Relaxed surfaces of Mn4GeSi3 (R3)

Miller indices refer to the conventional cell with roughly a = 6.5 Å, c = 8.0 Å. A slab's termination, or an adsorbate's site, needn't be the most stable one. Unless it was free, the lattice is the bulk crystal's, which may come from another functional.

A (10-11) slab (3 Ge, 12 Mn and 9 Si atoms, net moment 28.2 μB), relaxed in r2SCAN with the first 8 atoms held:
24
Lattice="4.605 0 0 -0.0341 4.6049 0 0 0 26.8016" pbc="T T F"
Mn 3.909 0.691 11.745
Si 1.546 1.629 11.827
Si 3.802 3.054 12.681
Mn 1.611 4.011 12.757
Mn 0.572 1.72 14.01
Si 2.954 0.791 14.1
Ge 0.617 3.959 14.988
Mn 2.855 2.981 15.057
Mn 4.104 0.684 7.197
Si 1.792 1.629 7.235
Si 3.834 3.014 7.972
Mn 1.634 3.968 8.078
Mn 0.625 1.683 9.433
Si 2.98 0.752 9.509
Ge 0.637 3.931 10.34
Mn 2.89 2.954 10.433
Mn 3.876 0.732 16.352
Si 1.527 1.668 16.478
Si 3.768 3.105 17.287
Mn 1.524 4.032 17.382
Si 2.922 0.823 18.725
Mn 0.532 1.743 18.672
Mn 2.682 3.054 19.612
Ge 0.395 4.024 19.796

A (01-12) slab (4 Ge, 16 Mn and 12 Si atoms, net moment 38.4 μB), relaxed in r2SCAN with the first 11 atoms held:
32
Lattice="4.605 0 0 0 6.4883 0 0 0 26.9579" pbc="T T F"
Mn 1.645 1.62 11.747
Mn 3.909 3.244 11.946
Mn 2.889 5.751 12.636
Si 1.546 3.846 12.669
Ge 0.651 0 13.282
Si 2.954 1.643 13.676
Mn 0.572 2.362 14.272
Si 3.802 4.244 14.282
Mn 1.611 4.864 15.015
Mn 3.875 0 15.214
Mn 2.855 2.507 15.904
Si 3.012 2.109 7.065
Si 3.968 4.287 7.681
Mn 0.709 2.278 7.753
Mn 1.714 4.81 8.393
Mn 3.919 0.06 8.579
Si 1.576 0.575 9.301
Mn 2.962 2.543 9.449
Ge 0.706 3.273 10.024
Si 2.99 4.901 10.407
Si 3.84 0.988 11.018
Mn 0.625 5.625 11.002
Si 1.516 0.605 15.933
Ge 0.609 3.241 16.55
Si 2.926 4.885 16.925
Mn 0.558 5.598 17.507
Si 3.737 1.017 17.634
Mn 1.487 1.534 18.38
Mn 3.847 3.298 18.529
Si 1.525 3.803 19.229
Mn 2.876 5.789 19.158
Ge 0.573 6.008 20.042

A (11-20) slab (4 Ge, 16 Mn and 12 Si atoms, net moment 38.7 μB), relaxed in r2SCAN with the first 12 atoms held:
32
Lattice="4.605 0 0 0.0681 6.5361 0 0 0 26.859" pbc="T T F"
Mn 2.926 0.728 11.005
Si 1.617 2.656 11.027
Mn 3.999 3.253 11.746
Mn 1.716 4.885 11.891
Mn 0.662 0.926 12.629
Ge 3.954 5.53 12.629
Si 3.025 1.65 13.231
Si 0.769 3.263 13.628
Mn 2.96 3.996 14.249
Si 1.651 5.925 14.272
Mn 4.033 6.521 14.991
Mn 1.682 1.617 15.135
Si 0.675 3.984 7.036
Si 1.738 6.035 7.742
Mn 2.98 4.016 7.762
Mn 4.065 6.424 8.428
Mn 1.594 1.732 8.558
Ge 3.864 2.233 9.233
Mn 0.72 4.218 9.463
Si 3.067 4.932 10.012
Si 0.717 0.006 10.395
Ge 3.921 2.274 15.873
Mn 0.72 4.178 15.873
Si 3.076 4.909 16.483
Si 0.821 6.495 16.847
Mn 2.984 0.682 17.436
Si 1.608 2.68 17.599
Mn 3.944 3.218 18.34
Mn 1.742 4.952 18.442
Mn 0.701 0.957 19.068
Ge 3.993 5.46 19.414
Si 2.992 1.229 19.797

A (11-23) slab (5 Ge, 20 Mn and 15 Si atoms, net moment 51.1 μB), relaxed in r2SCAN with the first 11 atoms held:
40
Lattice="4.605 0 0 -0.0341 10.2665 0 0 0 23.2042" pbc="T T F"
Si 1.546 5.211 9.868
Mn 2.889 0.856 11.296
Si 3.802 6.102 11.271
Mn 3.875 8.526 11.439
Si 2.954 3.443 11.524
Ge 0.651 1.76 11.673
Mn 1.611 6.923 11.768
Mn 0.572 4.315 11.86
Si 1.512 9.327 11.933
Si 3.768 10.218 13.336
Mn 2.855 4.971 13.361
Ge 0.357 3.597 7.081
Si 3.95 8.007 7.111
Mn 2.657 3.101 7.163
Si 3.188 5.597 7.204
Mn 3.981 0.212 7.286
Mn 1.684 8.887 7.563
Mn 0.847 6.17 7.74
Si 1.659 1.031 7.772
Si 3.809 2.04 9.151
Mn 2.918 7.015 9.213
Mn 3.911 4.445 9.356
Si 2.919 9.577 9.484
Mn 1.577 2.815 9.642
Ge 0.65 7.923 9.579
Mn 0.583 0.224 9.78
Mn 3.88 2.389 13.515
Si 2.903 7.577 13.598
Ge 0.6 5.885 13.724
Mn 1.559 0.714 13.859
Si 1.526 3.138 13.993
Mn 0.54 8.43 13.959
Mn 2.871 9.224 15.42
Si 3.838 4.078 15.459
Mn 3.848 6.548 15.598
Si 2.822 1.654 15.711
Mn 0.494 2.101 16.021
Mn 1.575 4.849 15.954
Si 1.549 7.295 16.056
Ge 0.571 9.626 16.241

A (3-1-21) slab (5 Ge, 20 Mn and 15 Si atoms, net moment 50.5 μB), relaxed in r2SCAN with the first 11 atoms held:
40
Lattice="4.605 0 0 -0.1022 10.327 0 0 0 23.1107" pbc="T T F"
Mn 3.909 2.963 9.8
Si 2.92 8.224 9.811
Ge 0.617 7.334 11.247
Mn 1.645 2.264 11.28
Mn 0.572 4.894 11.369
Si 1.477 10.044 11.509
Si 3.836 1.373 11.639
Mn 2.855 6.489 11.744
Si 2.954 4.102 11.864
Mn 3.841 9.168 11.854
Ge 0.651 3.212 13.3
Ge 0.687 5.271 6.901
Mn 1.583 0.049 7.149
Mn 0.638 2.805 7.238
Si 1.689 7.933 7.36
Si 3.735 9.73 7.498
Mn 2.935 4.409 7.61
Si 2.961 1.986 7.698
Mn 3.989 7.125 7.748
Ge 0.656 1.098 9.205
Mn 1.619 6.358 9.185
Mn 0.554 8.988 9.308
Si 1.56 3.856 9.463
Si 3.847 5.486 9.561
Mn 2.908 0.298 9.699
Mn 1.528 8.477 13.376
Mn 0.568 0.744 13.465
Si 1.548 5.92 13.587
Si 3.794 7.557 13.67
Mn 2.892 2.402 13.792
Si 2.918 0.019 13.86
Mn 3.9 5.053 13.94
Mn 1.718 4.326 15.448
Mn 0.607 7.047 15.514
Si 1.385 1.801 15.597
Si 3.983 3.5 15.816
Mn 3.006 8.69 15.761
Mn 3.694 1.068 15.93
Si 2.943 6.294 15.93
Ge 0.756 9.579 15.98
